Relaxed surfaces of YZnSn (P63/mmc)

Miller indices refer to the conventional cell with roughly a = 4.4 Å, c = 16.0 Å. A slab's termination, or an adsorbate's site, needn't be the most stable one. Unless it was free, the lattice is the bulk crystal's, which may come from another functional.

A (10-14) slab (16 Sn, 16 Y and 16 Zn atoms), relaxed in PBEsol:
48
Lattice="4.4432 0 0 0 21.922 0 0 0 25.191" pbc="T T F"
Sn 0 8.867 7.918
Sn 2.222 14.274 7.884
Zn 2.222 3.915 8.235
Zn 0 20.232 8.381
Y 2.222 0.186 8.548
Y 0 5.798 8.529
Y 2.222 11.082 8.52
Y 0 16.492 8.494
Sn 2.222 18.746 8.579
Sn 0 2.496 8.809
Zn 0 13.505 9.052
Zn 2.222 8.283 9.336
Zn 0 0.364 10.465
Sn 2.222 5.984 10.735
Sn 0 11.631 10.92
Zn 2.222 17.428 11.002
Y 0 19.349 11.141
Y 2.222 2.853 11.212
Y 2.222 13.83 11.213
Y 0 8.359 11.293
Zn 2.222 10.249 11.344
Sn 0 16.011 11.533
Sn 2.222 21.72 11.817
Zn 0 5.559 12.14
Zn 2.222 19.373 13.051
Sn 0 3.212 13.374
Sn 2.222 8.92 13.658
Zn 0 14.683 13.847
Y 2.222 16.573 13.898
Y 0 0.157 13.979
Y 2.222 5.583 14.05
Y 0 11.102 13.978
Zn 0 7.503 14.189
Sn 2.222 13.301 14.271
Sn 0 18.948 14.456
Zn 2.222 2.646 14.726
Zn 0 16.649 15.855
Zn 2.222 11.427 16.139
Sn 2.222 0.514 16.382
Y 0 2.824 16.643
Sn 0 6.186 16.612
Y 2.222 8.439 16.697
Y 0 13.85 16.671
Y 2.222 19.134 16.662
Zn 2.222 4.7 16.81
Zn 0 21.017 16.956
Sn 0 10.658 17.307
Sn 2.222 16.065 17.273

A (0001) slab (8 Sn, 8 Y and 8 Zn atoms), relaxed in PBEsol:
24
Lattice="4.4432 0 0 0 7.6959 0 0 0 30.9098" pbc="T T F"
Y 0 7.622 8.05
Sn 2.222 1.39 9.331
Sn 0 5.02 9.252
Zn 2.222 6.424 10.08
Zn 0 2.555 10.202
Y 2.222 3.888 11.517
Y 0 7.66 11.562
Zn 0 2.562 12.931
Zn 2.222 6.414 12.959
Sn 2.222 1.285 13.653
Sn 0 5.123 13.675
Y 0 0.016 15.45
Y 2.222 3.832 15.46
Sn 2.222 6.42 17.235
Sn 0 2.563 17.257
Zn 2.222 1.286 17.979
Zn 0 5.13 17.951
Y 2.222 3.884 19.348
Y 0 7.656 19.393
Zn 2.222 1.293 20.708
Zn 0 5.12 20.83
Sn 0 2.458 21.579
Sn 2.222 6.524 21.657
Y 2.222 3.922 22.86

A (10-13) slab (16 Sn, 16 Y and 16 Zn atoms), relaxed in PBEsol with the first 19 atoms held:
48
Lattice="4.4432 0 0 2.2216 19.4146 0 0 0 27.3517" pbc="T T F"
Zn 4.443 6.753 11.643
Y 2.222 17.976 11.967
Sn 2.222 1.03 12.197
Zn 4.443 16.079 12.159
Sn 2.222 10.356 12.713
Y 4.443 12.551 12.741
Sn 2.222 14.745 12.768
Sn 4.443 4.656 13.284
Zn 4.443 9.023 13.322
Y 2.222 7.125 13.514
Zn 4.443 18.349 13.838
Y 4.443 1.699 14.287
Zn 2.222 4.465 14.737
Y 4.443 15.688 15.061
Zn 2.222 13.791 15.253
Sn 2.222 18.157 15.291
Sn 4.443 8.068 15.807
Y 2.222 10.263 15.834
Sn 4.443 12.457 15.862
Zn 2.222 4.577 8.062
Y 4.443 6.438 8.242
Zn 2.222 9.231 8.498
Sn 4.443 3.24 8.83
Y 2.222 0.923 8.934
Zn 2.222 18.443 9.112
Sn 4.443 12.669 9.545
Sn 4.443 17.027 9.536
Y 2.222 14.78 9.722
Zn 2.222 11.389 10.027
Sn 2.222 7 10.256
Y 4.443 9.464 10.437
Zn 4.443 1.379 10.797
Y 2.222 3.982 11.199
Sn 2.222 2.352 16.348
Zn 2.222 6.724 16.526
Y 4.443 4.808 16.585
Zn 2.222 16.081 17.018
Y 4.443 18.725 17.477
Zn 4.443 1.936 17.705
Zn 4.443 10.883 17.978
Y 2.222 13.337 18.151
Sn 4.443 15.559 18.408
Y 4.443 7.974 18.875
Sn 2.222 5.725 19.11
Sn 2.222 10.223 19.189
Zn 4.443 4.261 19.396
Sn 4.443 0.098 19.631
Y 2.222 2.309 19.607

A (10-12) slab (12 Sn, 12 Y and 12 Zn atoms), relaxed in PBEsol with the first 16 atoms held:
36
Lattice="4.4432 0 0 0 17.4038 0 0 0 26.0782" pbc="T T F"
Sn 2.222 2.567 11.101
Y 0 0.097 11.313
Y 2.222 8.799 11.313
Sn 0 6.329 11.526
Zn 2.222 15.668 11.84
Sn 0 14.463 12.676
Y 0 3.597 13.039
Zn 2.222 6.399 12.99
Y 2.222 12.299 13.039
Zn 2.222 0.796 13.088
Sn 0 10.135 13.402
Zn 2.222 8.931 14.239
Sn 0 0.866 14.553
Y 0 7.097 14.765
Y 2.222 15.799 14.765
Sn 2.222 4.627 14.977
Sn 0 4.263 7.529
Y 2.222 2.081 7.912
Zn 0 0.14 8.445
Sn 2.222 16.178 9.051
Zn 0 8.156 9.425
Y 2.222 5.364 9.536
Zn 0 2.757 9.723
Y 0 13.991 9.652
Sn 2.222 11.855 9.883
Zn 0 10.618 10.509
Zn 0 13.98 15.569
Sn 2.222 12.743 16.195
Zn 0 4.437 16.355
Y 0 10.607 16.427
Y 2.222 1.83 16.542
Zn 0 16.442 16.653
Sn 2.222 8.421 17.027
Zn 0 7.055 17.633
Y 2.222 5.114 18.166
Sn 0 2.932 18.549
